Relaxed surfaces of Y3NbO7 (C2221)

Miller indices refer to the conventional cell with roughly a = 7.6 Å, b = 10.6 Å, c = 7.5 Å. A slab's termination, or an adsorbate's site, needn't be the most stable one. Unless it was free, the lattice is the bulk crystal's, which may come from another functional.

A (011) slab (8 Nb, 56 O and 24 Y atoms), relaxed in r2SCAN:
88
Lattice="7.5143 0 0 0 12.8504 0 0 0 26.5856" pbc="T T F"
O 7.512 0.369 7.595
O 1.47 3.127 7.798
O 5.939 3.105 7.942
O 5.226 9.666 7.984
O 3.08 7.004 8.117
O 3.715 0.079 8.236
O 2.291 9.764 8.273
O 0.104 6.463 8.364
Nb 0.029 2.083 8.454
Y 5.701 11.997 8.584
Nb 3.736 8.64 8.659
Y 1.729 12.051 8.685
Y 1.803 5.178 8.766
Y 7.169 8.625 8.837
Y 4.052 2.148 8.955
Y 5.856 5.275 9.017
O 5.37 7.477 9.448
O 7.436 10.852 9.414
O 3.81 4.388 9.532
O 5.989 1.151 9.67
O 1.307 1.245 9.764
O 7.512 3.8 9.848
O 3.5 8.888 10.606
O 5.044 11.559 10.682
O 2.171 11.667 10.852
O 7.505 8.532 11.048
O 1.577 5.532 11.058
O 3.791 2.048 11.175
O 6.075 5.491 11.29
Nb 7.496 4.199 11.696
Y 5.431 7.637 11.681
Y 0.229 10.721 11.724
Nb 3.692 10.723 11.743
Y 5.53 0.839 11.824
Y 3.504 4.376 11.779
Y 1.91 7.62 11.828
Y 1.972 0.991 11.87
O 6.261 2.937 12.347
O 1.569 3.2 12.363
O 0.014 0.02 12.505
O 3.694 6.565 12.527
O 5.071 9.702 12.664
O 2.185 9.784 12.683
O 3.772 12.27 12.894
O 0.014 4.859 13.692
O 5.942 7.345 13.903
O 1.314 7.427 13.922
O 3.771 4.259 14.081
O 7.451 10.564 14.059
O 5.327 1.078 14.223
O 2.504 1.342 14.239
Y 5.729 3.287 14.716
Y 1.773 3.439 14.762
Nb 7.449 6.406 14.843
Y 5.668 9.509 14.758
Y 7.262 12.752 14.807
Nb 3.739 0.079 14.89
Y 3.986 6.408 14.862
Y 1.674 9.492 14.905
O 2.318 11.637 15.296
O 0.034 2.231 15.411
O 3.748 8.596 15.538
O 5.334 11.597 15.527
O 5.928 5.462 15.734
O 1.287 5.569 15.903
O 7.257 8.24 15.98
O 3.755 0.478 16.738
O 5.064 3.033 16.822
O 2.232 3.128 16.916
O 1.612 9.652 17.137
O 0.053 12.74 17.054
O 3.679 6.276 17.172
Y 0.295 2.13 17.631
Y 2.099 11.854 17.569
Y 3.412 8.503 17.749
Y 5.56 11.951 17.819
Y 5.487 5.078 17.9
Nb 7.493 8.489 17.927
Y 1.944 5.132 18.002
Nb 3.786 2.195 18.132
O 3.861 10.665 18.221
O 7.472 4.199 18.35
O 6.048 7.364 18.312
O 6.837 10.125 18.469
O 2.182 1.173 18.644
O 1.469 7.463 18.602
O 5.227 1.151 18.788
O 3.754 3.909 18.991
